Relaxed surfaces of CaSb2O6 (P42/mnm)

Miller indices refer to the conventional cell with roughly a = 4.8 Å, c = 9.5 Å. A slab's termination, or an adsorbate's site, needn't be the most stable one. Unless it was free, the lattice is the bulk crystal's, which may come from another functional.

A (100) slab (6 Ca, 36 O and 12 Sb atoms), relaxed in r2SCAN:
54
Lattice="4.835 0 0 0 9.5726 0 0 0 29.1221" pbc="T T F"
O 0.48 1.96 7.295
O 0.48 7.612 7.295
O 1.104 4.786 7.833
Ca 4.735 0 8.22
Sb 0.158 3.228 8.592
Sb 0.158 6.345 8.592
O 3.865 4.786 9.182
O 3.737 1.813 9.432
O 3.737 7.76 9.432
O 1.539 0 10.004
O 1.404 3.04 10.062
O 1.404 6.533 10.062
Sb 2.447 1.586 10.917
Sb 2.447 7.986 10.917
Ca 2.556 4.786 10.997
O 3.307 0 11.753
O 3.518 2.977 11.919
O 3.518 6.596 11.919
O 1.092 1.749 12.382
O 1.092 7.823 12.382
O 0.913 4.786 12.492
Sb 0.06 3.171 13.349
Sb 0.06 6.401 13.349
Ca 0.036 0 13.355
O 4.016 4.786 14.175
O 3.871 1.771 14.353
O 3.871 7.802 14.353
O 1.454 3.015 14.769
O 1.454 6.557 14.769
O 1.598 0 14.947
Sb 2.478 1.615 15.773
Ca 2.453 4.786 15.767
Sb 2.478 7.958 15.773
O 3.331 0 16.63
O 3.51 3.037 16.74
O 3.51 6.536 16.74
O 1.101 1.81 17.203
O 1.101 7.763 17.203
O 0.89 4.786 17.369
Ca 0.139 0 18.125
Sb 0.03 3.2 18.205
Sb 0.03 6.373 18.205
O 3.822 1.747 19.061
O 3.957 4.786 19.118
O 3.822 7.826 19.061
O 1.32 2.973 19.69
O 1.32 6.599 19.69
O 1.448 0 19.94
Sb 2.575 1.559 20.53
Sb 2.575 8.014 20.53
Ca 2.318 4.786 20.902
O 3.522 0 21.289
O 2.898 2.826 21.827
O 2.898 6.747 21.827

A (201) slab (10 Ca, 60 O and 20 Sb atoms), relaxed in r2SCAN:
90
Lattice="4.835 0 0 0 19.7464 0 0 0 28.3895" pbc="T T F"
O 0.516 6.559 7.29
O 4.058 3.573 8.198
O 0.436 10.369 8.245
O 1.873 1.127 8.388
Sb 4.785 5.228 8.421
Ca 4.824 8.298 8.679
O 3.205 17.929 9.372
O 3.708 6.418 9.522
O 1.159 12.82 9.528
Sb 2.472 19.584 9.541
O 1.456 4.92 9.597
O 0.56 15.65 9.555
Ca 2.48 2.891 9.688
Sb 0.136 11.19 9.868
O 3.715 9.62 10.325
O 1.487 7.757 10.495
O 3.531 1.076 10.635
Sb 0.194 14.175 10.571
O 0.966 19.333 10.734
O 3.854 12.557 10.774
Ca 4.742 17.281 10.903
Sb 2.41 6.003 10.965
O 1.373 10.632 11.25
O 3.49 4.359 11.373
O 0.948 2.509 11.564
O 3.765 15.338 11.698
Sb 2.43 9.051 11.752
Sb 0.036 0.742 12.046
O 1.418 14.027 12.06
O 1.02 5.464 12.244
O 3.254 7.299 12.189
Ca 2.543 12.117 12.54
O 3.804 18.844 12.495
O 1.555 16.971 12.696
Sb 0.027 3.833 12.79
O 3.525 10.154 13.024
O 1.095 8.849 13.239
Sb 2.494 15.232 13.202
O 1.429 0.216 13.33
O 4.046 2.082 13.263
Ca 0.005 6.901 13.682
O 3.593 13.638 13.791
Sb 2.454 18.341 13.884
O 0.92 11.728 14.02
O 3.796 4.924 14.098
O 1.379 3.671 14.292
O 3.338 16.613 14.369
Sb 0.036 10 14.505
O 1.175 14.703 14.599
Ca 2.423 1.693 14.708
O 1.628 6.513 15.126
O 3.847 8.379 15.059
Sb 0.077 13.109 15.187
O 3.513 19.492 15.151
O 1.107 18.187 15.365
Sb 2.444 4.762 15.599
O 3.973 11.37 15.693
Ca 0.125 16.224 15.85
O 1.387 9.497 15.894
O 3.437 3.131 16.146
O 0.836 1.296 16.201
Sb 2.453 7.853 16.344
O 3.836 14.314 16.329
Sb 0.013 19.29 16.638
O 1.347 13.002 16.691
O 3.366 6.086 16.826
O 1.072 4.235 17.016
O 3.79 17.709 17.139
Sb 4.828 2.592 17.424
Ca 2.325 11.06 17.486
O 1.437 15.784 17.616
O 3.383 9.008 17.656
O 1.113 7.518 17.755
Sb 2.611 14.166 17.818
O 3.904 0.838 17.895
O 1.298 18.721 18.064
Sb 2.554 17.151 18.522
Ca 0.063 5.704 18.702
O 3.873 3.675 18.793
Sb 0.055 8.757 18.849
O 2.978 12.691 18.834
O 1.291 2.177 18.867
O 3.577 15.52 18.862
O 0.787 10.412 19.018
Ca 2.407 0.296 19.711
Sb 2.368 3.366 19.968
O 4.291 7.467 20.001
O 2.853 17.971 20.144
O 1.64 5.022 20.191
O 2.933 2.035 21.099

A (103) slab (8 Ca, 48 O and 16 Sb atoms), relaxed in r2SCAN:
72
Lattice="4.835 0 0 0 17.3789 0 0 0 24.8606" pbc="T T F"
O 3.364 3.424 7.414
O 3.888 12.113 7.414
O 2.86 6.646 7.51
O 4.392 15.336 7.51
O 3.333 0.569 7.933
O 3.919 9.259 7.933
Ca 4.589 5.201 8.146
Ca 2.664 13.89 8.146
Sb 2.514 2.235 8.548
Sb 4.738 10.924 8.548
Sb 2.481 8.079 8.612
Sb 4.771 16.768 8.612
O 0.878 1.159 8.848
O 1.54 9.849 8.848
O 0.836 7.115 9.336
O 1.581 15.804 9.336
O 1.369 3.834 9.357
O 1.048 12.523 9.357
O 3.194 2.475 10.362
O 3.775 5.384 10.358
O 3.288 8.082 10.383
O 4.058 11.164 10.362
O 3.477 14.074 10.358
O 3.965 16.771 10.383
Ca 0.102 1.326 11.08
Sb 2.333 4.151 11.08
Sb 4.793 6.975 11.112
Ca 2.316 10.016 11.08
Sb 0.084 12.841 11.08
Sb 2.46 15.665 11.112
O 1.41 5.777 11.743
O 1.007 14.467 11.743
O 0.782 8.664 11.897
O 1.636 17.353 11.897
O 1.009 3.057 12.116
O 1.409 11.747 12.116
O 3.426 4.072 12.744
O 3.826 12.761 12.744
O 4.053 7.154 12.964
O 3.199 15.844 12.964
O 3.828 1.352 13.118
O 3.425 10.041 13.118
Sb 2.375 0.154 13.749
Sb 0.042 8.843 13.749
Sb 4.751 2.978 13.781
Ca 2.519 5.803 13.78
Sb 2.502 11.667 13.781
Ca 4.733 14.492 13.78
O 1.358 1.745 14.502
O 0.776 4.654 14.499
O 1.547 7.737 14.477
O 1.059 10.434 14.502
O 1.641 13.344 14.499
O 0.87 16.426 14.477
O 3.253 0.014 15.525
O 3.787 3.295 15.504
O 3.999 8.704 15.525
O 3.466 11.984 15.504
O 3.295 5.97 16.013
O 3.957 14.659 16.013
Sb 2.354 7.74 16.249
Sb 0.064 16.429 16.249
Sb 0.097 4.894 16.313
Sb 2.321 13.583 16.313
Ca 2.171 1.928 16.715
Ca 0.246 10.617 16.715
O 0.916 6.56 16.927
O 1.501 15.249 16.927
O 0.443 0.483 17.351
O 0.947 3.705 17.447
O 1.975 9.172 17.351
O 1.471 12.395 17.447

A (101) slab (6 Ca, 36 O and 12 Sb atoms), relaxed in r2SCAN:
54
Lattice="4.835 0 0 0 10.7244 0 0 0 27.0491" pbc="T T F"
O 0.445 4.912 7.137
O 1.972 10.274 7.137
O 4.178 1.763 7.681
O 3.075 7.125 7.681
Sb 4.781 3.436 8.088
Sb 2.471 8.798 8.088
Ca 2.407 0.997 8.873
Ca 0.01 6.359 8.873
O 1.534 3.053 9.136
O 0.883 8.415 9.136
O 3.814 4.399 9.479
O 3.438 9.762 9.479
O 0.887 0.274 10.589
O 1.53 5.636 10.589
Sb 2.417 3.81 10.742
Sb 0.001 9.172 10.742
O 3.422 2.071 10.854
O 3.83 7.433 10.854
O 0.964 3.048 11.822
O 1.454 8.41 11.822
Sb 0.01 1.323 12.076
Sb 2.408 6.685 12.076
O 3.19 4.856 12.232
O 4.062 10.218 12.232
O 1.416 0.871 13.446
O 1.002 6.233 13.446
Ca 0 4.185 13.525
Ca 2.417 9.547 13.525
O 3.833 2.137 13.603
O 3.419 7.499 13.603
O 1.645 3.514 14.817
O 0.773 8.876 14.817
Sb 2.427 1.685 14.973
Sb 4.825 7.047 14.973
O 3.871 5.322 15.227
O 3.381 10.684 15.227
O 1.005 0.937 16.195
O 1.413 6.299 16.195
Sb 2.418 4.56 16.307
Sb 4.834 9.922 16.307
O 3.305 2.734 16.46
O 3.948 8.096 16.46
O 1.021 3.971 17.57
O 1.397 9.333 17.57
O 3.301 5.317 17.913
O 3.952 10.679 17.913
Ca 4.825 2.011 18.176
Ca 2.428 7.373 18.176
Sb 0.054 4.934 18.961
Sb 2.363 10.297 18.961
O 1.76 1.245 19.368
O 0.657 6.607 19.368
O 4.39 3.458 19.912
O 2.862 8.821 19.912
